Relaxed structures: Fm-3m MgSe(100) on F-43m GaN(100)

5 cells of MgSe(100) on 8 of GaN(100), with [031] along [001]; the film is strained by +4.3% and +4.3% in the plane and −2.2% along its normal. The learned potential PET-MAD placed the film on the substrate, for up to three pairs of terminations. DFT then relaxed up to 6 Å on each side of the interface, with the rest of the substrate held and the rest of the film rigid, and the same atoms of each slab alone.

The interface (72 Ga, 35 Mg, 72 N and 35 Se atoms), relaxed in r2SCAN+rVV10:
214
Lattice="6.359 6.359 0 -6.359 6.359 0 0 0 51.2" pbc="T T F"
Ga -1.588 4.769 6.81
Ga -4.768 7.948 6.81
Ga 1.591 7.948 6.81
Ga -1.588 11.128 6.81
N -0.079 1.592 7.372
N -3.258 4.771 7.372
N 0.078 4.771 7.378
N 3.101 4.771 7.372
N -3.102 7.95 7.378
N -0.079 7.951 7.372
N 3.257 7.95 7.378
N 0.078 11.13 7.378
Ga -0.001 0.003 8.505
Ga -3.18 3.183 8.505
Ga 0.001 3.18 8.504
Ga 3.179 3.183 8.505
Ga -3.178 6.36 8.504
Ga -0.001 6.362 8.505
Ga 3.181 6.36 8.504
Ga 0.001 9.539 8.504
N -1.589 3.177 9.633
N 1.59 3.185 9.634
N -4.769 6.357 9.633
N -1.59 6.364 9.634
N 1.59 6.356 9.633
N 4.769 6.364 9.634
N -1.589 9.536 9.633
N 1.59 9.544 9.634
Ga -1.589 1.591 10.755
Ga 1.59 1.591 10.754
Ga -4.769 4.77 10.755
Ga -1.589 4.771 10.754
Ga 1.591 4.77 10.755
Ga 4.77 4.771 10.754
Ga -1.589 7.95 10.755
Ga 1.59 7.95 10.754
N 0 1.59 11.873
N -3.179 4.769 11.873
N 0 4.769 11.873
N 3.179 4.769 11.873
N -3.179 7.949 11.873
N 0 7.949 11.873
N 3.179 7.949 11.873
N 0 11.128 11.873
Ga 0 0 12.998
Ga -3.18 3.18 12.998
Ga 0 3.179 12.998
Ga 3.179 3.179 12.998
Ga -3.179 6.359 12.998
Ga 0 6.359 12.998
Ga 3.179 6.359 12.998
Ga 0 9.539 12.998
N -1.59 3.18 14.122
N 1.59 3.179 14.122
N -4.769 6.359 14.122
N -1.59 6.359 14.122
N 1.59 6.359 14.122
N 4.769 6.359 14.122
N -1.59 9.539 14.122
N 1.59 9.539 14.122
Ga -1.59 1.59 15.246
Ga 1.59 1.59 15.246
Ga -4.769 4.769 15.246
Ga -1.59 4.769 15.246
Ga 1.59 4.769 15.246
Ga 4.769 4.769 15.246
Ga -1.59 7.949 15.246
Ga 1.59 7.949 15.246
N 0 1.59 16.37
N -3.179 4.769 16.37
N 0 4.769 16.37
N 3.179 4.769 16.37
N -3.179 7.949 16.37
N 0 7.949 16.37
N 3.179 7.949 16.37
N 0 11.128 16.37
Ga 0 0 17.494
Ga -3.179 3.18 17.494
Ga 0 3.179 17.494
Ga 3.18 3.18 17.494
Ga -3.179 6.359 17.494
Ga 0 6.359 17.494
Ga 3.179 6.359 17.494
Ga 0 9.539 17.494
N -1.59 3.18 18.618
N 1.59 3.179 18.618
N -4.769 6.359 18.618
N -1.59 6.359 18.618
N 1.59 6.359 18.618
N 4.769 6.359 18.618
N -1.59 9.539 18.618
N 1.59 9.539 18.618
Ga -1.59 1.59 19.742
Ga 1.59 1.59 19.742
Ga -4.769 4.769 19.742
Ga -1.59 4.769 19.742
Ga 1.59 4.769 19.742
Ga 4.769 4.769 19.742
Ga -1.59 7.949 19.742
Ga 1.59 7.949 19.742
N -0.005 1.581 20.856
N -3.175 4.762 20.863
N -0.004 4.776 20.863
N 3.177 4.787 20.858
N 3.175 7.946 20.86
N -3.174 7.957 20.856
N 0.005 7.953 20.86
N 0.003 11.111 20.858
Ga -0.018 3.175 21.968
Ga 3.188 3.197 21.97
Ga -3.16 6.363 21.968
Ga 0.016 6.372 21.985
Ga 3.162 6.368 21.998
Ga 0.019 9.53 21.999
Ga 3.165 9.526 21.986
Ga -0.006 12.7 21.97
N 1.58 3.204 23.045
N -4.757 6.334 23.046
N -1.612 3.154 23.104
N 4.762 6.34 23.089
N -1.565 6.386 23.103
N 1.574 6.392 23.145
N 1.607 9.505 23.146
N -1.581 9.556 23.09
Ga -4.768 7.948 24.113
Ga -4.763 4.775 24.211
Ga -1.588 4.77 24.172
Ga 1.587 4.763 24.21
Ga 4.753 7.899 24.225
Ga -1.57 7.997 24.227
Ga -1.587 11.128 24.246
Ga 1.591 7.948 24.352
N 0.048 1.619 25.24
N -3.225 7.919 25.242
N 3.139 4.636 25.326
N -3.142 4.713 25.347
N -0.034 4.827 25.346
N 0.044 11.26 25.328
N 3.22 7.768 25.48
N -0.038 8.129 25.481
Ga 0.011 3.2 26.242
Ga -3.185 6.339 26.246
Ga 3.118 6.114 26.506
Ga 0.066 9.781 26.51
Mg -2.928 3.075 26.624
Mg -0.243 6.466 26.629
Mg 6.172 6.508 26.653
Mg -2.99 9.391 26.653
Se -1.587 11.129 28.075
Se -0.795 2.32 28.227
Se -2.377 7.225 28.231
Se 1.441 5.734 28.253
Se 1.745 10.147 28.254
Mg 1.631 7.934 29.41
Mg -0.369 2.271 31.048
Se 2.257 3.401 31.024
Se -1.646 4.765 31.039
Mg 4.721 4.783 30.966
Se -5.481 6.173 31.019
Mg -2.909 7.267 31.045
Se 3.523 7.304 31.02
Se -0.297 8.583 31.011
Mg 0.856 5.578 31.189
Mg 2.143 10.316 31.191
Se -0.332 2.23 33.701
Mg 2.212 3.502 33.701
Mg -1.604 4.774 33.701
Se 4.755 4.774 33.701
Mg -5.419 6.046 33.701
Se 0.94 6.046 33.701
Se -2.875 7.317 33.701
Mg 3.484 7.317 33.701
Mg -0.332 8.589 33.701
Se 2.212 9.861 33.701
Mg -0.332 2.23 36.367
Se 2.212 3.502 36.367
Se -1.604 4.774 36.367
Mg 4.755 4.774 36.367
Se -5.419 6.046 36.367
Mg 0.94 6.046 36.367
Mg -2.875 7.317 36.367
Se 3.484 7.317 36.367
Se -0.332 8.589 36.367
Mg 2.212 9.861 36.367
Se -0.332 2.23 39.034
Mg 2.212 3.502 39.034
Mg -1.604 4.774 39.034
Se 4.755 4.774 39.034
Mg -5.419 6.046 39.034
Se 0.94 6.046 39.034
Se -2.875 7.317 39.034
Mg 3.484 7.317 39.034
Mg -0.332 8.589 39.034
Se 2.212 9.861 39.034
Se 2.211 3.499 41.667
Se -1.605 4.771 41.667
Se -5.42 6.043 41.667
Se 3.482 7.314 41.667
Se -0.333 8.586 41.667
Mg -0.324 2.237 41.755
Mg 4.764 4.781 41.755
Mg 0.948 6.053 41.755
Mg -2.867 7.325 41.755
Mg 2.22 9.868 41.755
Mg 2.209 3.517 44.248
Mg -1.607 4.788 44.248
Mg -5.422 6.06 44.248
Mg 3.481 7.332 44.248
Mg -0.335 8.604 44.248
Se -0.335 2.231 44.443
Se 4.753 4.775 44.443
Se 0.937 6.047 44.443
Se -2.878 7.318 44.443
Se 2.209 9.862 44.443

The strained slab of Fm-3m MgSe(100) alone (35 Mg and 35 Se atoms), relaxed in r2SCAN+rVV10:
70
Lattice="6.359 6.359 0 -6.359 6.359 0 0 0 30.24" pbc="T T F"
Se -0.318 2.243 7.034
Se 4.768 4.787 7.035
Se 0.953 6.058 7.035
Se -2.863 7.33 7.035
Se 2.225 9.874 7.034
Mg 2.221 3.519 7.245
Mg -1.594 4.79 7.244
Mg -5.409 6.062 7.245
Mg 3.494 7.334 7.245
Mg -0.322 8.606 7.245
Mg -0.317 2.238 9.731
Mg 4.77 4.782 9.731
Mg 0.954 6.054 9.731
Mg -2.861 7.326 9.731
Mg 2.227 9.869 9.731
Se 2.227 3.51 9.815
Se -1.588 4.781 9.814
Se -5.403 6.054 9.815
Se 3.499 7.326 9.815
Se -0.316 8.597 9.815
Se -0.315 2.232 12.453
Mg 2.229 3.504 12.453
Mg -1.587 4.776 12.453
Se 4.772 4.776 12.453
Mg -5.402 6.048 12.453
Se 0.957 6.048 12.453
Se -2.858 7.319 12.453
Mg 3.501 7.319 12.453
Mg -0.315 8.591 12.453
Se 2.229 9.863 12.453
Mg -0.315 2.232 15.12
Se 2.229 3.504 15.12
Se -1.587 4.776 15.12
Mg 4.772 4.776 15.12
Se -5.402 6.048 15.12
Mg 0.957 6.048 15.12
Mg -2.858 7.319 15.12
Se 3.501 7.319 15.12
Se -0.315 8.591 15.12
Mg 2.229 9.863 15.12
Se -0.315 2.232 17.786
Mg 2.229 3.504 17.786
Mg -1.587 4.776 17.786
Se 4.772 4.776 17.786
Mg -5.402 6.048 17.786
Se 0.957 6.048 17.786
Se -2.858 7.319 17.786
Mg 3.501 7.319 17.786
Mg -0.315 8.591 17.786
Se 2.229 9.863 17.786
Se 2.228 3.501 20.419
Se -1.588 4.773 20.419
Se -5.403 6.045 20.419
Se 3.499 7.316 20.419
Se -0.316 8.588 20.419
Mg -0.307 2.24 20.507
Mg 4.78 4.783 20.507
Mg 0.965 6.055 20.507
Mg -2.85 7.327 20.507
Mg 2.237 9.87 20.507
Mg 2.226 3.519 23
Mg -1.59 4.791 23
Mg -5.405 6.062 23
Mg 3.497 7.334 23
Mg -0.318 8.606 23
Se -0.318 2.233 23.196
Se 4.769 4.777 23.196
Se 0.954 6.049 23.196
Se -2.861 7.32 23.196
Se 2.226 9.864 23.196

The interface (72 Ga, 35 Mg, 72 N and 35 Se atoms), relaxed in r2SCAN+rVV10:
214
Lattice="6.359 6.359 0 -6.359 6.359 0 0 0 51.84" pbc="T T F"
N -0.064 1.591 6.776
N -3.243 4.771 6.776
N 3.116 4.771 6.776
N -0.064 7.95 6.776
Ga 0.005 0.264 7.987
Ga 0.005 2.916 7.992
Ga -3.174 3.443 7.987
Ga 3.185 3.443 7.987
Ga -3.174 6.096 7.992
Ga 3.185 6.096 7.992
Ga 0.005 6.623 7.987
Ga 0.005 9.275 7.992
N -1.59 3.185 9.094
N 1.591 3.177 9.095
N -4.769 6.364 9.094
N -1.588 6.356 9.095
N 1.59 6.364 9.094
N 4.771 6.356 9.095
N -1.59 9.544 9.094
N 1.591 9.536 9.095
Ga -1.572 4.77 10.232
Ga 1.573 4.77 10.227
Ga -4.752 7.95 10.232
Ga -1.607 7.949 10.227
Ga 1.608 7.95 10.232
Ga 4.752 7.949 10.227
Ga -1.572 11.129 10.232
Ga 1.573 11.129 10.227
N -0.001 1.59 11.335
N -3.18 4.77 11.335
N 0.001 4.77 11.349
N 3.179 4.77 11.335
N -3.179 7.949 11.349
N -0.001 7.949 11.335
N 3.18 7.949 11.349
N 0.001 11.129 11.349
Ga 0 0 12.469
Ga -3.18 3.18 12.469
Ga 0 3.179 12.469
Ga 3.179 3.179 12.469
Ga -3.179 6.359 12.469
Ga 0 6.359 12.469
Ga 3.179 6.359 12.469
Ga 0 9.539 12.469
N -1.59 3.18 13.593
N 1.59 3.179 13.593
N -4.769 6.359 13.593
N -1.59 6.359 13.593
N 1.59 6.359 13.593
N 4.769 6.359 13.593
N -1.59 9.539 13.593
N 1.59 9.539 13.593
Ga -1.59 1.59 14.717
Ga 1.59 1.59 14.717
Ga -4.769 4.769 14.717
Ga -1.59 4.769 14.717
Ga 1.59 4.769 14.717
Ga 4.769 4.769 14.717
Ga -1.59 7.949 14.717
Ga 1.59 7.949 14.717
N 0 1.59 15.841
N -3.179 4.769 15.841
N 0 4.769 15.841
N 3.179 4.769 15.841
N -3.179 7.949 15.841
N 0 7.949 15.841
N 3.179 7.949 15.841
N 0 11.128 15.841
Ga 0 0 16.965
Ga -3.179 3.18 16.965
Ga 0 3.179 16.965
Ga 3.18 3.18 16.965
Ga -3.179 6.359 16.965
Ga 0 6.359 16.965
Ga 3.179 6.359 16.965
Ga 0 9.539 16.965
N -1.59 3.18 18.09
N 1.59 3.179 18.09
N -4.769 6.359 18.09
N -1.59 6.359 18.09
N 1.59 6.359 18.09
N 4.769 6.359 18.09
N -1.59 9.539 18.09
N 1.59 9.539 18.09
Ga -1.59 1.59 19.214
Ga 1.59 1.59 19.214
Ga -4.769 4.769 19.214
Ga -1.59 4.769 19.214
Ga 1.59 4.769 19.214
Ga 4.769 4.769 19.214
Ga -1.59 7.949 19.214
Ga 1.59 7.949 19.214
N 0 1.59 20.338
N -3.179 4.769 20.338
N 0 4.769 20.338
N 3.179 4.769 20.338
N -3.179 7.949 20.338
N 0 7.949 20.338
N 3.179 7.949 20.338
N 0 11.128 20.338
Ga -3.178 9.534 21.446
Ga -0.013 3.189 21.454
Ga -6.35 6.352 21.459
Ga -3.175 6.354 21.46
Ga -0.001 6.363 21.464
Ga 3.168 6.362 21.455
Ga 0.011 9.532 21.463
Ga 3.172 9.544 21.451
N 1.588 3.195 22.549
N -1.608 3.232 22.573
N -4.756 6.316 22.583
N -1.589 6.358 22.599
N 1.583 6.385 22.589
N 4.765 6.362 22.562
N -1.592 9.492 22.563
N 1.603 9.527 22.585
Ga -1.624 1.625 23.648
Ga 1.583 1.587 23.632
Ga -1.593 11.097 23.635
Ga -1.625 4.799 23.746
Ga 1.593 4.782 23.674
Ga -1.583 7.926 23.736
Ga 1.612 7.967 23.75
Ga 1.621 11.082 23.743
N -0.003 1.618 24.689
N 0.008 4.773 24.844
N 3.175 4.786 24.752
N -3.232 7.935 24.804
N 3.202 7.997 24.845
N -0.013 11.026 24.753
N 0.017 7.946 24.881
N -3.163 4.78 24.965
Ga 6.137 6.29 25.762
Ga -3.047 9.57 25.826
Ga -0.063 3.137 25.858
Ga 0.161 6.357 25.942
Ga 3.513 6.365 25.95
Ga -3.553 6.429 26.001
Ga -0.173 9.558 26.045
Ga -2.943 3.134 26.094
N 1.807 6.292 27.022
N -5.142 6.58 26.97
N -1.711 9.44 27.033
N -1.365 2.887 27.183
Se 1.672 9.659 27.738
Se 1.698 4.529 27.804
Se -1.523 6.391 27.902
Mg -0.605 1.134 27.973
Mg 0.954 7.394 28.597
Mg -0.704 4.059 28.713
Mg -4.865 5.778 28.803
Mg -2.472 9.73 28.804
Se -0.98 11.688 29.31
Se 1.273 2.071 29.474
Se 0.822 8.003 31.257
Se -0.572 4.63 31.547
Se -4.197 5.627 31.598
Mg -0.643 11.3 31.733
Mg 0.437 2.173 31.795
Mg 2.097 5.698 31.792
Mg -1.816 7.065 31.767
Mg 3.097 9.565 31.826
Se -2.826 9.703 31.757
Se 4.425 7.314 31.868
Se 0.77 2.032 34.398
Se -3.046 3.304 34.398
Mg -0.502 4.575 34.398
Mg -4.318 5.847 34.398
Se 2.041 5.847 34.398
Se -1.774 7.119 34.398
Mg 4.585 7.119 34.398
Mg 0.77 8.391 34.398
Mg -3.046 9.663 34.398
Se -0.502 10.934 34.398
Mg 0.77 2.032 37.065
Mg -3.046 3.304 37.065
Se -0.502 4.575 37.065
Se -4.318 5.847 37.065
Mg 2.041 5.847 37.065
Mg -1.774 7.119 37.065
Se 4.585 7.119 37.065
Se 0.77 8.391 37.065
Se -3.046 9.663 37.065
Mg -0.502 10.934 37.065
Se 0.77 2.032 39.731
Se -3.046 3.304 39.731
Mg -0.502 4.575 39.731
Mg -4.318 5.847 39.731
Se 2.041 5.847 39.731
Se -1.774 7.119 39.731
Mg 4.585 7.119 39.731
Mg 0.77 8.391 39.731
Mg -3.046 9.663 39.731
Se -0.502 10.934 39.731
Se -0.503 4.572 42.364
Se -4.319 5.844 42.364
Se 4.584 7.116 42.364
Se 0.768 8.388 42.364
Se -3.047 9.659 42.364
Mg 0.778 2.039 42.452
Mg -3.038 3.311 42.452
Mg 2.049 5.854 42.452
Mg -1.766 7.126 42.452
Mg -0.494 10.942 42.452
Mg 3.31 3.318 44.945
Mg -0.505 4.59 44.945
Mg -4.321 5.862 44.945
Mg 4.582 7.134 44.945
Mg 0.767 8.405 44.945
Se 0.767 2.033 45.141
Se -3.049 3.305 45.141
Se 2.038 5.848 45.141
Se -1.777 7.12 45.141
Se -0.505 10.935 45.141
